Relaxed surfaces of CoSbSe (Pbca)

Miller indices refer to the conventional cell with roughly a = 6.0 Å, b = 6.1 Å, c = 12.0 Å. A slab's termination, or an adsorbate's site, needn't be the most stable one. Unless it was free, the lattice is the bulk crystal's, which may come from another functional.

A (001) slab (8 Co, 8 Sb and 8 Se atoms), relaxed in r2SCAN+rVV10:
24
Lattice="5.9707 0 0 0 6.0818 0 0 0 24.6628" pbc="T T F"
Se 5.131 2.067 7.165
Se 3.825 5.108 7.165
Co 3.119 1.108 7.942
Co 5.837 4.149 7.942
Sb 0.756 0.38 8.484
Sb 2.229 3.421 8.484
Sb 3.745 0.241 10.157
Sb 5.211 3.282 10.157
Co 0.05 1.019 10.87
Co 2.935 4.06 10.87
Se 2.189 1.891 11.542
Se 0.797 4.932 11.542
Se 5.174 1.15 13.121
Se 3.782 4.191 13.121
Co 3.036 2.021 13.792
Co 5.921 5.062 13.792
Sb 0.76 2.8 14.506
Sb 2.225 5.841 14.506
Sb 3.742 2.661 16.179
Sb 5.215 5.702 16.179
Co 0.134 1.933 16.721
Co 2.852 4.974 16.721
Se 2.145 0.974 17.498
Se 0.84 4.015 17.498

A (001) slab with CO added as an adsorbate (1 C, 16 Co, 1 O, 16 Sb and 16 Se atoms), relaxed in r2SCAN+rVV10 with the first 24 atoms held:
50
Lattice="5.9707 6.0818 0 -5.9707 6.0818 0 0 0 24.6628" pbc="T T F"
Se -0.84 2.067 5.915
Se -2.145 5.108 5.915
Se 3.825 5.108 5.915
Se -0.84 8.149 5.915
Co -0.134 4.149 6.692
Co -2.852 7.19 6.692
Co 3.119 7.19 6.692
Co -0.134 10.231 6.692
Sb 2.229 3.421 7.234
Sb -5.215 6.461 7.234
Sb 0.756 6.461 7.234
Sb 2.229 9.502 7.234
Sb -0.76 3.282 8.907
Sb -2.225 6.323 8.907
Sb 3.745 6.323 8.907
Sb -0.76 9.364 8.907
Co 0.05 1.019 9.62
Co -3.036 4.06 9.62
Co 2.935 4.06 9.62
Co 0.05 7.101 9.62
Se 0.797 4.932 10.292
Se -3.782 7.973 10.292
Se 2.189 7.973 10.292
Se 0.797 11.014 10.292
Se -0.79 1.16 11.87
Se -2.181 4.189 11.87
Se 3.782 4.194 11.867
Se -0.802 7.226 11.874
Co -0.043 5.052 12.546
Co -2.941 8.111 12.535
Co 3.039 8.104 12.537
Co -0.047 11.154 12.531
Sb -3.741 5.847 13.247
Sb 2.219 5.842 13.24
Sb 0.755 8.885 13.24
Sb 0.753 2.776 13.316
Sb -2.271 2.678 14.932
Sb -0.748 5.705 14.928
Sb 5.208 5.691 14.905
Sb -2.237 8.758 14.907
Co -3.119 4.993 15.47
Co 2.848 4.992 15.457
Co 0.119 8.034 15.458
Co 0.049 1.919 15.665
Se 2.118 7.078 16.237
Se 0.827 10.122 16.24
Se 0.852 4.101 16.327
Se -3.761 7.071 16.267
C -0.565 1.603 17.271
O -0.936 1.414 18.338

A (001) slab (16 Co, 16 Sb and 16 Se atoms), relaxed in HSE06+D4 with the first 24 atoms held:
48
Lattice="5.9707 6.0818 0 -5.9707 6.0818 0 0 0 24.6628" pbc="T T F"
Se -0.84 2.067 5.915
Se -2.145 5.108 5.915
Se 3.825 5.108 5.915
Se -0.84 8.149 5.915
Co -0.134 4.149 6.692
Co -2.852 7.19 6.692
Co 3.119 7.19 6.692
Co -0.134 10.231 6.692
Sb 2.229 3.421 7.234
Sb -5.215 6.461 7.234
Sb 0.756 6.461 7.234
Sb 2.229 9.502 7.234
Sb -0.76 3.282 8.907
Sb -2.225 6.323 8.907
Sb 3.745 6.323 8.907
Sb -0.76 9.364 8.907
Co 0.05 1.019 9.62
Co -3.036 4.06 9.62
Co 2.935 4.06 9.62
Co 0.05 7.101 9.62
Se 0.797 4.932 10.292
Se -3.782 7.973 10.292
Se 2.189 7.973 10.292
Se 0.797 11.014 10.292
Se -0.786 1.174 11.847
Se -2.199 4.215 11.847
Se 3.771 4.215 11.847
Se -0.786 7.256 11.847
Co -0.055 5.08 12.495
Co -2.931 8.121 12.495
Co 3.04 8.121 12.495
Co -0.055 11.161 12.495
Sb 0.761 2.812 13.203
Sb -3.746 5.853 13.203
Sb 2.224 5.853 13.203
Sb 0.761 8.894 13.203
Sb -2.233 2.667 14.846
Sb -0.752 5.708 14.846
Sb 5.218 5.708 14.846
Sb -2.233 8.749 14.846
Co 0.122 1.942 15.409
Co -3.108 4.983 15.409
Co 2.863 4.983 15.409
Co 0.122 8.024 15.409
Se 0.822 4.047 16.147
Se -3.807 7.088 16.147
Se 2.164 7.088 16.147
Se 0.822 10.129 16.147

A (001) slab with CO added as an adsorbate (1 C, 16 Co, 1 O, 16 Sb and 16 Se atoms), relaxed in HSE06+D4 with the first 24 atoms held:
50
Lattice="5.9707 6.0818 0 -5.9707 6.0818 0 0 0 24.6628" pbc="T T F"
Se -0.84 2.067 5.915
Se -2.145 5.108 5.915
Se 3.825 5.108 5.915
Se -0.84 8.149 5.915
Co -0.134 4.149 6.692
Co -2.852 7.19 6.692
Co 3.119 7.19 6.692
Co -0.134 10.231 6.692
Sb 2.229 3.421 7.234
Sb -5.215 6.461 7.234
Sb 0.756 6.461 7.234
Sb 2.229 9.502 7.234
Sb -0.76 3.282 8.907
Sb -2.225 6.323 8.907
Sb 3.745 6.323 8.907
Sb -0.76 9.364 8.907
Co 0.05 1.019 9.62
Co -3.036 4.06 9.62
Co 2.935 4.06 9.62
Co 0.05 7.101 9.62
Se 0.797 4.932 10.292
Se -3.782 7.973 10.292
Se 2.189 7.973 10.292
Se 0.797 11.014 10.292
Se -0.783 1.187 11.843
Se 3.772 4.226 11.847
Se -2.193 4.22 11.851
Se -0.788 7.258 11.852
Co -0.045 5.077 12.501
Co -2.936 8.134 12.491
Co 3.043 8.124 12.496
Co -0.05 11.177 12.488
Sb -3.741 5.865 13.198
Sb 2.221 5.858 13.195
Sb 0.756 8.903 13.193
Sb 0.751 2.793 13.254
Sb -0.746 5.721 14.846
Sb 5.216 5.715 14.828
Sb -2.243 8.773 14.828
Sb -2.264 2.684 14.857
Co -3.106 5.007 15.411
Co 2.857 5.008 15.405
Co 0.108 8.053 15.403
Co 0.055 1.94 15.57
Se 2.132 7.112 16.145
Se 0.815 10.16 16.146
Se 0.827 4.126 16.221
Se -3.761 7.108 16.16
C -0.546 1.624 17.188
O -0.904 1.435 18.248
